Relaxed point defects in KGe3As3 (Pbam)

Each is one defect in a periodic cell, named by the atoms that it adds and removes. Nearby atoms may have rearranged, and its site needn't be the most stable one. Unless it was free, the lattice is the bulk crystal's, which may come from another functional.

One Ge vacancy (As36Ge35K12, charge +2), relaxed in r2SCAN:
83
Lattice="-10.4637 0 0 0 0 -11.3342 0 -19.2776 0" pbc="T T T"
K -3.388 -13.355 -11.321
Ge -7.075 -12.317 -11.305
As -9.535 -11.895 -11.302
Ge -6.369 -9.967 -11.299
Ge -4.021 -9.336 -11.298
As -0.905 -7.307 -11.285
Ge -3.378 -6.973 -11.298
As -8.703 -2.732 -11.165
Ge -4.275 -18.608 -9.483
As -8.201 -18.518 -9.496
As -1.149 -15.358 -9.465
As -2.33 -0.873 -9.464
Ge -6.249 -0.76 -9.466
As -6.344 -13.63 -9.417
As -2.891 -10.419 -9.412
Ge -9.45 -10.336 -9.414
Ge -0.948 -8.886 -9.413
As -7.475 -8.845 -9.407
As -4.125 -5.66 -9.403
Ge -1.287 -18.997 -7.569
As -4.383 -17.059 -7.588
Ge -1.92 -16.62 -7.574
K -8.641 -15.453 -7.557
As -6.115 -2.357 -7.592
Ge -9.383 -0.242 -7.624
K -3.387 -13.343 -7.542
Ge -7.075 -12.318 -7.525
As -9.535 -11.894 -7.527
Ge -6.37 -9.967 -7.521
Ge -4.023 -9.336 -7.519
As -0.911 -7.318 -7.529
Ge -3.381 -6.973 -7.509
K -7.005 -6.001 -7.462
K -1.981 -3.801 -7.475
Ge -8.483 -2.437 -7.079
As -8.217 -18.559 -5.674
Ge -4.27 -18.597 -5.691
As -1.149 -15.352 -5.685
As -2.339 -0.865 -5.672
As -6.342 -13.639 -5.642
As -2.88 -10.412 -5.636
Ge -9.446 -10.34 -5.635
As -7.472 -8.854 -5.627
Ge -0.935 -8.876 -5.635
As -4.136 -5.662 -5.621
As -9.382 -4.041 -5.632
Ge -6.222 -0.802 -5.644
Ge -1.244 -19.009 -3.786
As -4.385 -17.053 -3.795
Ge -1.915 -16.643 -3.806
K -8.652 -15.45 -3.778
K -3.392 -13.347 -3.766
Ge -7.073 -12.32 -3.754
As -6.166 -2.361 -3.76
Ge -9.358 -0.362 -3.784
As -9.533 -11.894 -3.745
Ge -6.364 -9.972 -3.745
Ge -4.017 -9.339 -3.741
As -0.902 -7.323 -3.738
Ge -3.375 -6.976 -3.742
K -7.049 -5.979 -3.72
K -1.897 -3.812 -3.736
Ge -8.618 -2.705 -3.685
Ge -4.282 -18.608 -1.903
As -8.21 -18.53 -1.918
As -1.171 -15.358 -1.914
As -6.344 -13.631 -1.863
As -2.878 -10.412 -1.854
Ge -9.446 -10.338 -1.855
As -7.47 -8.855 -1.854
As -4.133 -5.671 -1.856
As -2.343 -0.869 -1.903
Ge -6.259 -0.756 -1.901
Ge -0.934 -8.873 -1.838
As -9.366 -4.019 -1.788
Ge -1.232 -19.022 -0.025
As -4.361 -17.044 -0.025
Ge -1.897 -16.649 -0.02
K -8.652 -15.445 -0.009
K -7.015 -5.985 -0.008
K -1.961 -3.809 -0.031
As -6.284 -2.341 -0.011
Ge -9.331 -0.365 -0.041

One Ge vacancy (As36Ge35K12, charge -2), loosely relaxed in r2SCAN:
83
Lattice="-10.4637 0 0 0 0 -11.3342 0 -19.2776 0" pbc="T T T"
Ge -0.803 -19.031 -11.302
Ge -1.769 -16.728 -11.33
K -3.392 -13.565 -11.331
Ge -6.422 -9.975 -11.332
Ge -4.07 -9.337 -11.328
As -0.926 -7.362 -11.329
Ge -3.386 -6.97 -11.325
K -1.889 -3.608 -11.281
Ge -8.54 -2.365 -11.084
As -8.616 -19.222 -10.083
Ge -6.268 -0.722 -9.451
As -2.298 -0.748 -9.491
Ge -4.278 -18.549 -9.447
As -1.092 -15.308 -9.448
As -6.382 -13.64 -9.447
As -2.953 -10.454 -9.443
Ge -9.481 -10.351 -9.448
Ge -0.994 -8.927 -9.444
As -7.52 -8.827 -9.448
As -4.121 -5.666 -9.432
As -9.314 -3.97 -9.414
Ge -9.31 -0.404 -7.723
Ge -1.186 -19.025 -7.58
As -4.279 -16.979 -7.554
Ge -1.803 -16.638 -7.555
K -8.674 -15.577 -7.572
K -3.375 -13.505 -7.557
Ge -7.107 -12.324 -7.558
As -9.565 -11.91 -7.559
Ge -6.416 -9.959 -7.562
Ge -4.061 -9.328 -7.551
As -0.918 -7.367 -7.552
Ge -3.377 -6.962 -7.542
K -7.088 -5.831 -7.528
K -1.816 -3.629 -7.543
Ge -8.619 -2.736 -7.461
As -6.132 -2.319 -7.544
As -8.152 -18.482 -5.889
Ge -4.258 -18.525 -5.656
As -1.088 -15.287 -5.67
As -6.359 -13.628 -5.674
Ge -9.479 -10.352 -5.668
As -2.951 -10.447 -5.663
Ge -0.99 -8.922 -5.659
As -7.515 -8.834 -5.662
As -4.117 -5.652 -5.655
Ge -6.21 -0.721 -5.7
As -2.307 -0.763 -5.646
As -9.365 -4.026 -5.548
Ge -9.227 -0.177 -3.855
Ge -1.142 -18.96 -3.776
As -4.3 -16.972 -3.762
Ge -1.829 -16.611 -3.778
K -8.583 -15.683 -3.792
K -3.381 -13.494 -3.777
Ge -7.109 -12.331 -3.783
As -9.565 -11.913 -3.78
Ge -6.417 -9.965 -3.775
Ge -4.063 -9.332 -3.767
As -0.92 -7.37 -3.76
Ge -3.378 -6.966 -3.774
Ge -8.64 -2.541 -3.754
As -6.163 -2.231 -3.76
K -7.093 -5.712 -3.711
K -1.874 -3.606 -3.72
Ge -4.217 -18.56 -1.879
As -8.229 -18.505 -1.904
As -1.11 -15.297 -1.88
As -6.372 -13.637 -1.896
As -2.954 -10.46 -1.883
Ge -9.479 -10.355 -1.888
Ge -0.995 -8.934 -1.875
As -7.516 -8.831 -1.881
As -4.112 -5.663 -1.882
Ge -6.257 -0.643 -1.886
As -2.201 -0.73 -1.833
As -9.426 -3.568 -1.703
As -4.27 -16.991 0
K -8.624 -15.791 -0.026
Ge -7.121 -12.343 -0.008
As -9.574 -11.918 -0.001
K -7.101 -5.639 0.001
As -6.05 -2.263 -0.022

One Ge vacancy (As36Ge35K12, charge -4), relaxed in r2SCAN:
83
Lattice="-10.4637 0 0 0 0 -11.3342 0 -19.2776 0" pbc="T T T"
Ge -4.049 -9.295 -11.331
As -0.899 -7.344 -11.332
K -7.122 -5.493 -11.329
K -1.802 -3.521 -11.331
Ge -8.963 -2.243 -11.318
As -6.333 -2.209 -11.331
As -8.404 -18.551 -9.561
Ge -4.263 -18.575 -9.476
As -1.093 -15.29 -9.471
As -6.349 -13.594 -9.459
Ge -9.468 -10.322 -9.452
As -9.411 -3.948 -9.451
As -2.238 -0.727 -9.51
Ge -6.358 -0.62 -9.476
As -2.949 -10.435 -9.447
Ge -0.989 -8.9 -9.437
As -7.511 -8.784 -9.45
As -4.109 -5.628 -9.449
Ge -1.209 -18.998 -7.581
As -4.31 -16.974 -7.585
Ge -1.825 -16.625 -7.593
K -8.593 -15.73 -7.604
K -3.369 -13.542 -7.573
Ge -7.092 -12.288 -7.574
As -9.551 -11.884 -7.564
Ge -6.408 -9.917 -7.564
Ge -4.05 -9.297 -7.554
Ge -3.358 -6.927 -7.562
K -7.108 -5.657 -7.568
K -1.839 -3.564 -7.569
Ge -8.708 -2.627 -7.576
As -6.225 -2.207 -7.575
Ge -9.308 -0.247 -7.584
As -0.898 -7.335 -7.548
As -8.23 -18.472 -5.658
Ge -4.307 -18.506 -5.671
As -1.106 -15.309 -5.681
As -6.36 -13.586 -5.678
As -2.956 -10.448 -5.673
Ge -9.474 -10.318 -5.675
Ge -1 -8.904 -5.664
As -7.51 -8.782 -5.673
As -4.104 -5.642 -5.661
As -9.387 -3.943 -5.652
Ge -6.274 -0.688 -5.656
As -2.356 -0.743 -5.671
Ge -1.216 -18.994 -3.757
As -4.315 -16.969 -3.762
Ge -1.829 -16.62 -3.763
K -8.603 -15.691 -3.754
K -3.366 -13.535 -3.779
Ge -7.091 -12.285 -3.782
As -9.551 -11.886 -3.79
Ge -6.407 -9.915 -3.786
Ge -4.049 -9.295 -3.785
As -0.892 -7.331 -3.781
Ge -3.354 -6.927 -3.763
K -7.109 -5.653 -3.751
K -1.852 -3.546 -3.745
Ge -8.717 -2.624 -3.73
As -6.234 -2.205 -3.735
Ge -9.314 -0.241 -3.728
Ge -4.266 -18.57 -1.87
As -1.097 -15.289 -1.883
As -6.349 -13.589 -1.895
As -2.951 -10.428 -1.893
Ge -9.471 -10.319 -1.903
Ge -0.991 -8.895 -1.897
As -7.512 -8.781 -1.894
As -4.111 -5.625 -1.88
As -9.418 -3.953 -1.86
As -8.378 -18.51 -1.791
As -2.238 -0.713 -1.811
Ge -6.362 -0.61 -1.843
Ge -0.434 -19.175 0.001
As -4.221 -16.987 -0.004
Ge -1.671 -16.833 -0.012
K -8.628 -15.725 -0.004
K -3.366 -13.65 -0.007
Ge -7.088 -12.285 -0.008
As -9.548 -11.88 -0.012
Ge -6.408 -9.915 -0.009
Ge -3.359 -6.927 0.001

One Ge vacancy (As36Ge35K12, charge +1, atomic moments summing to 0.5 μB), loosely relaxed in r2SCAN:
83
Lattice="-10.4637 0 0 0 0 -11.3342 0 -19.2776 0" pbc="T T T"
Ge -1.885 -16.651 -11.331
K -8.634 -15.493 -11.328
K -3.386 -13.401 -11.319
Ge -7.079 -12.311 -11.305
As -9.537 -11.896 -11.302
Ge -6.376 -9.958 -11.301
Ge -4.024 -9.336 -11.299
As -0.904 -7.322 -11.29
Ge -3.372 -6.974 -11.302
As -8.7 -2.729 -11.187
Ge -4.271 -18.605 -9.462
As -8.221 -18.529 -9.445
As -1.139 -15.345 -9.447
As -6.348 -13.623 -9.416
As -2.901 -10.43 -9.413
Ge -9.453 -10.334 -9.417
Ge -0.957 -8.896 -9.414
As -7.48 -8.833 -9.409
As -4.111 -5.661 -9.407
As -2.317 -0.859 -9.439
Ge -6.253 -0.754 -9.443
As -4.351 -17.048 -7.572
Ge -1.89 -16.636 -7.556
As -6.183 -2.319 -7.556
Ge -9.347 -0.341 -7.55
Ge -1.233 -19.002 -7.547
K -8.642 -15.493 -7.547
K -3.387 -13.392 -7.543
Ge -7.079 -12.314 -7.523
As -9.537 -11.893 -7.53
Ge -6.375 -9.961 -7.523
Ge -4.025 -9.333 -7.521
As -0.905 -7.33 -7.531
Ge -3.373 -6.97 -7.511
K -7.018 -5.925 -7.456
K -1.931 -3.77 -7.462
Ge -8.632 -2.697 -7.431
Ge -4.283 -18.588 -5.67
As -8.207 -18.514 -5.673
As -1.144 -15.334 -5.669
Ge -6.251 -0.758 -5.655
As -2.338 -0.84 -5.657
As -6.342 -13.632 -5.642
As -2.889 -10.421 -5.639
Ge -9.446 -10.337 -5.64
Ge -0.941 -8.884 -5.635
As -7.475 -8.842 -5.63
As -4.129 -5.664 -5.623
As -9.401 -4.09 -5.613
Ge -1.226 -19.001 -3.778
As -4.365 -17.043 -3.771
Ge -1.902 -16.64 -3.789
K -8.648 -15.488 -3.774
K -3.386 -13.386 -3.764
Ge -7.075 -12.315 -3.755
K -1.876 -3.788 -3.75
Ge -8.639 -2.7 -3.767
As -6.183 -2.327 -3.774
Ge -9.341 -0.349 -3.794
As -9.533 -11.889 -3.747
Ge -6.37 -9.964 -3.748
Ge -4.019 -9.339 -3.743
As -0.9 -7.334 -3.736
Ge -3.368 -6.976 -3.746
K -7.076 -5.921 -3.739
Ge -4.282 -18.601 -1.88
As -8.215 -18.527 -1.904
As -1.152 -15.355 -1.891
As -6.347 -13.623 -1.863
As -2.89 -10.426 -1.855
Ge -9.448 -10.337 -1.854
As -7.475 -8.843 -1.857
As -4.127 -5.674 -1.86
As -2.334 -0.856 -1.893
Ge -6.263 -0.749 -1.9
Ge -0.944 -8.887 -1.843
As -9.369 -3.976 -1.832
Ge -1.221 -19.025 -0.007
As -4.35 -17.034 -0.003
K -7.028 -5.912 -0.014
K -1.939 -3.782 -0.032
As -6.278 -2.32 -0.004
Ge -9.319 -0.354 -0.013

One Ge vacancy (As36Ge35K12, charge -1, atomic moments summing to 0.5 μB), relaxed in r2SCAN:
83
Lattice="-10.4637 0 0 0 0 -11.3342 0 -19.2776 0" pbc="T T T"
As -9.573 -11.91 -11.33
Ge -6.418 -9.969 -11.328
Ge -4.068 -9.334 -11.318
As -0.936 -7.364 -11.318
Ge -3.397 -6.969 -11.315
K -7.125 -5.728 -11.325
K -1.889 -3.678 -11.291
Ge -8.518 -2.378 -11.005
As -8.422 -19.222 -9.916
As -2.198 -0.751 -9.573
Ge -4.209 -18.573 -9.472
As -1.087 -15.31 -9.493
As -6.371 -13.628 -9.444
As -2.955 -10.443 -9.429
Ge -9.488 -10.349 -9.439
Ge -0.998 -8.917 -9.424
As -7.524 -8.834 -9.445
As -4.132 -5.658 -9.427
As -9.299 -3.987 -9.367
Ge -6.152 -0.816 -9.418
Ge -9.284 -0.438 -7.657
Ge -1.152 -19.019 -7.621
As -4.265 -17.002 -7.594
Ge -1.796 -16.635 -7.6
K -8.667 -15.527 -7.575
K -3.377 -13.457 -7.567
Ge -7.106 -12.312 -7.557
As -9.566 -11.905 -7.55
Ge -6.414 -9.952 -7.555
Ge -4.062 -9.322 -7.537
As -0.921 -7.353 -7.536
Ge -3.383 -6.958 -7.537
K -7.073 -5.893 -7.507
K -1.82 -3.7 -7.544
As -6.105 -2.365 -7.49
Ge -8.6 -2.772 -7.411
As -8.137 -18.465 -5.861
Ge -4.246 -18.544 -5.696
As -1.104 -15.297 -5.705
As -6.365 -13.617 -5.67
As -2.948 -10.446 -5.657
Ge -9.483 -10.348 -5.66
Ge -0.994 -8.916 -5.651
As -7.516 -8.838 -5.652
As -2.299 -0.787 -5.711
Ge -6.204 -0.718 -5.688
As -4.115 -5.659 -5.638
As -9.364 -4.043 -5.503
Ge -9.269 -0.189 -3.884
Ge -1.183 -18.955 -3.836
As -4.331 -16.969 -3.82
Ge -1.858 -16.597 -3.809
K -8.604 -15.613 -3.797
K -3.404 -13.445 -3.784
Ge -7.108 -12.32 -3.773
As -9.567 -11.911 -3.777
Ge -6.41 -9.959 -3.767
Ge -4.059 -9.329 -3.764
As -0.924 -7.359 -3.758
Ge -3.384 -6.966 -3.749
K -7.08 -5.744 -3.694
K -1.878 -3.676 -3.724
Ge -8.652 -2.549 -3.72
As -6.189 -2.207 -3.735
As -8.345 -18.493 -1.881
Ge -4.268 -18.538 -1.924
As -1.121 -15.268 -1.928
As -6.371 -13.635 -1.889
As -2.958 -10.451 -1.876
Ge -9.493 -10.351 -1.886
Ge -1.005 -8.923 -1.875
As -7.524 -8.839 -1.876
As -4.127 -5.655 -1.866
As -2.271 -0.749 -1.92
Ge -6.316 -0.642 -1.852
As -9.434 -3.525 -1.646
Ge -0.837 -18.982 -0.157
Ge -1.787 -16.676 -0.057
As -4.276 -17.004 -0.019
K -8.616 -15.706 -0.014
K -3.387 -13.484 -0.002
Ge -7.119 -12.332 -0.002
As -6.043 -2.301 -0.029

One Ge vacancy (As36Ge35K12, charge -3, atomic moments summing to 0.5 μB), loosely relaxed in r2SCAN:
83
Lattice="-10.4637 0 0 0 0 -11.3342 0 -19.2776 0" pbc="T T T"
As -0.913 -7.323 -11.332
Ge -3.377 -6.93 -11.328
K -7.117 -5.522 -11.324
K -1.837 -3.524 -11.318
Ge -8.744 -2.176 -11.23
As -8.417 -18.831 -9.715
Ge -4.282 -18.527 -9.451
As -1.11 -15.296 -9.489
As -6.372 -13.603 -9.455
As -2.953 -10.429 -9.452
Ge -9.477 -10.314 -9.454
As -7.515 -8.783 -9.452
As -9.379 -3.864 -9.459
As -2.294 -0.706 -9.508
Ge -0.998 -8.891 -9.448
As -4.122 -5.63 -9.438
Ge -6.274 -0.683 -9.449
Ge -1.186 -18.978 -7.599
As -4.293 -16.942 -7.565
Ge -1.812 -16.602 -7.578
K -8.591 -15.751 -7.642
K -3.368 -13.494 -7.561
Ge -7.109 -12.298 -7.563
As -9.566 -11.882 -7.569
Ge -6.419 -9.928 -7.567
Ge -4.062 -9.296 -7.562
As -0.913 -7.333 -7.554
Ge -3.376 -6.927 -7.55
K -7.119 -5.726 -7.564
K -1.841 -3.581 -7.565
As -6.178 -2.262 -7.551
Ge -9.286 -0.292 -7.613
Ge -8.671 -2.659 -7.517
As -8.196 -18.483 -5.711
Ge -4.282 -18.497 -5.67
As -1.076 -15.283 -5.677
As -6.37 -13.606 -5.677
As -2.956 -10.419 -5.671
Ge -9.476 -10.319 -5.678
Ge -0.992 -8.891 -5.66
As -7.513 -8.792 -5.669
As -4.125 -5.625 -5.661
Ge -6.235 -0.703 -5.667
As -2.314 -0.72 -5.668
As -9.375 -3.994 -5.621
Ge -1.182 -18.955 -3.751
As -4.31 -16.938 -3.78
Ge -1.828 -16.589 -3.769
K -3.37 -13.486 -3.779
Ge -7.112 -12.3 -3.787
As -9.569 -11.879 -3.787
Ge -6.416 -9.932 -3.781
Ge -4.06 -9.3 -3.771
As -0.913 -7.329 -3.768
Ge -3.376 -6.931 -3.777
Ge -8.681 -2.61 -3.752
Ge -9.277 -0.235 -3.754
K -8.578 -15.73 -3.744
K -7.117 -5.692 -3.726
K -1.859 -3.576 -3.736
As -6.194 -2.225 -3.749
Ge -4.284 -18.527 -1.891
As -1.116 -15.285 -1.862
As -6.368 -13.601 -1.898
As -2.953 -10.434 -1.887
Ge -9.477 -10.319 -1.894
Ge -0.998 -8.895 -1.883
As -7.513 -8.79 -1.887
As -4.12 -5.635 -1.885
Ge -6.31 -0.632 -1.873
As -8.315 -18.56 -1.809
As -9.402 -3.779 -1.792
As -2.286 -0.695 -1.832
Ge -0.731 -19.09 -0.019
As -4.305 -16.963 -0.005
Ge -1.778 -16.777 -0.011
K -8.604 -15.805 -0.005
K -3.387 -13.562 -0.004
Ge -7.115 -12.302 -0.01
As -9.569 -11.883 -0.007
Ge -6.417 -9.932 -0.002
Ge -4.063 -9.298 -0.001
As -6.154 -2.227 -0.008

One As vacancy (As35Ge36K12, charge -1), loosely relaxed in r2SCAN:
83
Lattice="-10.4637 0 0 0 0 -11.3342 0 -19.2776 0" pbc="T T T"
K -8.62 -15.587 -11.332
Ge -4.059 -9.307 -11.327
As -0.909 -7.354 -11.324
Ge -3.367 -6.946 -11.332
As -6.235 -2.278 -11.32
Ge -8.707 -2.832 -11.112
Ge -4.254 -18.567 -9.451
As -8.209 -18.501 -9.447
As -1.11 -15.281 -9.446
As -6.352 -13.609 -9.448
As -2.952 -10.436 -9.445
Ge -9.475 -10.347 -9.447
Ge -0.988 -8.925 -9.445
As -7.52 -8.812 -9.442
As -4.08 -5.629 -9.436
As -2.269 -0.775 -9.448
Ge -6.237 -0.721 -9.439
Ge -8.665 -2.863 -7.754
Ge -1.124 -18.971 -7.556
As -4.29 -17 -7.563
Ge -1.825 -16.616 -7.555
K -8.614 -15.59 -7.563
K -3.387 -13.45 -7.556
Ge -7.094 -12.305 -7.56
As -9.553 -11.907 -7.56
Ge -6.412 -9.939 -7.556
Ge -4.059 -9.311 -7.556
As -0.907 -7.358 -7.562
As -6.2 -2.274 -7.553
Ge -9.255 -0.447 -7.561
Ge -3.363 -6.95 -7.545
K -7.029 -5.79 -7.478
K -1.835 -3.674 -7.485
As -8.185 -18.509 -5.688
Ge -4.263 -18.548 -5.664
As -1.098 -15.274 -5.673
As -6.351 -13.609 -5.672
As -2.946 -10.427 -5.671
Ge -9.476 -10.347 -5.671
Ge -0.982 -8.91 -5.664
As -7.518 -8.824 -5.663
As -4.107 -5.642 -5.657
As -9.362 -3.983 -5.652
As -2.287 -0.766 -5.664
Ge -6.231 -0.729 -5.665
Ge -1.152 -18.958 -3.78
As -4.301 -16.978 -3.779
Ge -1.838 -16.601 -3.788
K -8.612 -15.584 -3.784
K -3.38 -13.434 -3.781
Ge -7.093 -12.305 -3.782
As -9.553 -11.904 -3.78
Ge -6.407 -9.943 -3.778
Ge -4.054 -9.314 -3.773
As -0.903 -7.356 -3.769
Ge -3.364 -6.955 -3.777
K -7.139 -5.812 -3.776
K -1.776 -3.722 -3.777
Ge -8.633 -2.703 -3.773
As -6.158 -2.278 -3.768
Ge -9.271 -0.33 -3.772
As -8.173 -18.484 -1.882
Ge -4.264 -18.548 -1.89
As -1.105 -15.282 -1.895
As -6.352 -13.607 -1.892
As -2.947 -10.43 -1.882
Ge -9.474 -10.348 -1.889
Ge -0.98 -8.915 -1.881
As -7.518 -8.821 -1.888
As -4.109 -5.65 -1.892
As -9.363 -3.97 -1.886
As -2.288 -0.766 -1.89
Ge -6.234 -0.725 -1.875
K -7.04 -5.772 -0.055
K -1.858 -3.67 -0.071
Ge -1.127 -18.961 -0.009
As -4.297 -16.989 0.001
Ge -1.833 -16.609 -0.003
K -3.388 -13.45 -0.001
Ge -7.092 -12.303 -0.001
As -9.552 -11.907 -0.001
Ge -6.412 -9.937 0
Ge -9.255 -0.42 -0.007

One As vacancy (As35Ge36K12, charge -3), loosely relaxed in r2SCAN:
83
Lattice="-10.4637 0 0 0 0 -11.3342 0 -19.2776 0" pbc="T T T"
As -4.314 -17.024 -11.322
Ge -4.052 -9.337 -11.329
As -0.909 -7.368 -11.329
Ge -3.369 -6.966 -11.33
K -7.093 -5.627 -11.33
K -1.826 -3.603 -11.311
Ge -8.671 -2.483 -11.284
As -6.151 -2.283 -11.292
Ge -9.048 -19.273 -10.924
Ge -4.321 -18.65 -9.456
As -1.124 -15.337 -9.451
As -6.39 -13.658 -9.45
Ge -9.473 -10.352 -9.451
As -2.944 -10.467 -9.443
Ge -0.989 -8.931 -9.442
As -7.507 -8.83 -9.446
As -4.103 -5.669 -9.436
As -9.346 -3.936 -9.436
As -2.251 -0.757 -9.446
Ge -6.493 -0.595 -9.426
Ge -9.04 -0.03 -7.966
Ge -1.027 -19.049 -7.552
As -4.303 -17.038 -7.578
Ge -1.832 -16.719 -7.568
K -8.67 -15.763 -7.56
K -3.398 -13.589 -7.563
Ge -7.111 -12.341 -7.562
As -9.563 -11.917 -7.565
Ge -6.409 -9.973 -7.563
Ge -4.055 -9.334 -7.556
As -0.908 -7.372 -7.551
K -1.816 -3.602 -7.568
Ge -8.652 -2.505 -7.582
As -6.126 -2.296 -7.579
Ge -3.368 -6.964 -7.543
K -7.09 -5.637 -7.549
Ge -4.283 -18.575 -5.668
As -8.169 -18.523 -5.693
As -1.118 -15.323 -5.688
As -6.369 -13.644 -5.675
As -2.949 -10.462 -5.668
Ge -9.472 -10.358 -5.674
Ge -0.988 -8.934 -5.663
As -7.509 -8.836 -5.671
As -4.115 -5.661 -5.657
As -9.394 -3.912 -5.697
Ge -6.236 -0.771 -5.678
As -2.309 -0.777 -5.675
Ge -1.183 -19.008 -3.778
As -4.316 -17.004 -3.779
Ge -1.842 -16.646 -3.788
K -8.61 -15.697 -3.789
K -3.381 -13.538 -3.783
Ge -7.104 -12.332 -3.788
As -9.558 -11.915 -3.781
Ge -6.409 -9.967 -3.781
Ge -4.052 -9.337 -3.771
As -0.905 -7.379 -3.768
Ge -3.366 -6.969 -3.775
K -7.127 -5.711 -3.77
K -1.836 -3.629 -3.779
Ge -8.674 -2.635 -3.771
As -6.183 -2.298 -3.756
Ge -9.283 -0.279 -3.782
Ge -4.289 -18.571 -1.886
As -8.179 -18.505 -1.899
As -1.122 -15.324 -1.888
As -6.374 -13.638 -1.897
As -2.945 -10.47 -1.884
Ge -9.474 -10.356 -1.888
Ge -0.99 -8.937 -1.878
As -7.507 -8.835 -1.885
As -4.111 -5.669 -1.887
Ge -6.247 -0.754 -1.855
As -2.321 -0.785 -1.884
As -9.405 -3.894 -1.839
Ge -1.038 -19.041 -0.023
Ge -1.841 -16.711 -0.004
K -8.67 -15.76 -0.005
K -3.399 -13.582 0
Ge -7.114 -12.341 -0.004
As -9.566 -11.919 -0.003
Ge -6.407 -9.974 0.001

One As vacancy (As35Ge36K12, charge -2, atomic moments summing to 0.6 μB), loosely relaxed in r2SCAN:
83
Lattice="-10.4637 0 0 0 0 -11.3342 0 -19.2776 0" pbc="T T T"
Ge -0.987 -18.999 -11.255
Ge -1.796 -16.667 -11.307
K -8.655 -15.682 -11.325
K -3.395 -13.532 -11.328
Ge -6.417 -9.976 -11.329
Ge -4.063 -9.34 -11.332
As -0.918 -7.371 -11.329
Ge -3.379 -6.971 -11.329
K -7.1 -5.78 -11.332
K -1.83 -3.659 -11.315
Ge -8.959 -0.194 -10.982
Ge -6.457 -0.615 -9.626
Ge -4.319 -18.598 -9.469
As -6.394 -13.658 -9.45
As -1.122 -15.299 -9.414
As -2.954 -10.468 -9.448
Ge -9.483 -10.358 -9.447
Ge -0.998 -8.936 -9.444
As -7.516 -8.84 -9.437
As -4.113 -5.67 -9.437
As -9.35 -3.948 -9.441
As -2.271 -0.755 -9.414
Ge -9.161 -19.253 -7.877
As -6.229 -2.189 -7.674
As -4.346 -17.017 -7.569
K -3.419 -13.524 -7.552
Ge -7.118 -12.347 -7.556
As -9.571 -11.924 -7.563
Ge -6.412 -9.982 -7.56
Ge -4.06 -9.344 -7.555
As -0.922 -7.376 -7.555
K -7.081 -5.627 -7.553
K -1.855 -3.638 -7.559
Ge -8.73 -2.446 -7.611
Ge -1.112 -18.995 -7.506
Ge -1.877 -16.664 -7.544
K -8.671 -15.682 -7.531
Ge -3.382 -6.975 -7.547
Ge -4.28 -18.554 -5.658
As -1.14 -15.3 -5.663
As -6.375 -13.651 -5.668
As -2.954 -10.466 -5.666
Ge -9.483 -10.364 -5.673
Ge -0.997 -8.936 -5.665
As -7.517 -8.846 -5.673
As -4.121 -5.665 -5.662
As -9.397 -3.877 -5.727
Ge -6.262 -0.705 -5.726
As -8.205 -18.478 -5.647
As -2.314 -0.775 -5.627
Ge -1.834 -16.631 -3.765
K -8.614 -15.655 -3.77
K -3.395 -13.5 -3.773
Ge -7.108 -12.338 -3.783
As -9.564 -11.922 -3.78
Ge -6.413 -9.974 -3.784
Ge -4.059 -9.344 -3.772
As -0.919 -7.382 -3.77
Ge -3.379 -6.976 -3.78
K -7.123 -5.773 -3.797
K -1.846 -3.673 -3.775
Ge -8.649 -2.639 -3.793
As -6.166 -2.291 -3.848
Ge -1.155 -18.986 -3.744
As -4.3 -17.011 -3.748
Ge -9.262 -0.28 -3.734
Ge -4.214 -18.593 -1.872
As -1.095 -15.31 -1.873
As -6.374 -13.644 -1.891
As -2.952 -10.47 -1.885
Ge -9.485 -10.364 -1.889
As -7.516 -8.851 -1.888
Ge -0.997 -8.938 -1.878
As -4.12 -5.675 -1.89
As -9.379 -3.956 -1.895
Ge -6.166 -0.795 -1.908
As -8.091 -18.519 -1.844
As -2.217 -0.778 -1.822
As -4.261 -17.006 -0.004
Ge -7.119 -12.34 -0.005
As -9.573 -11.924 0.001
Ge -8.596 -2.638 -0.003
As -6.072 -2.366 -0.04
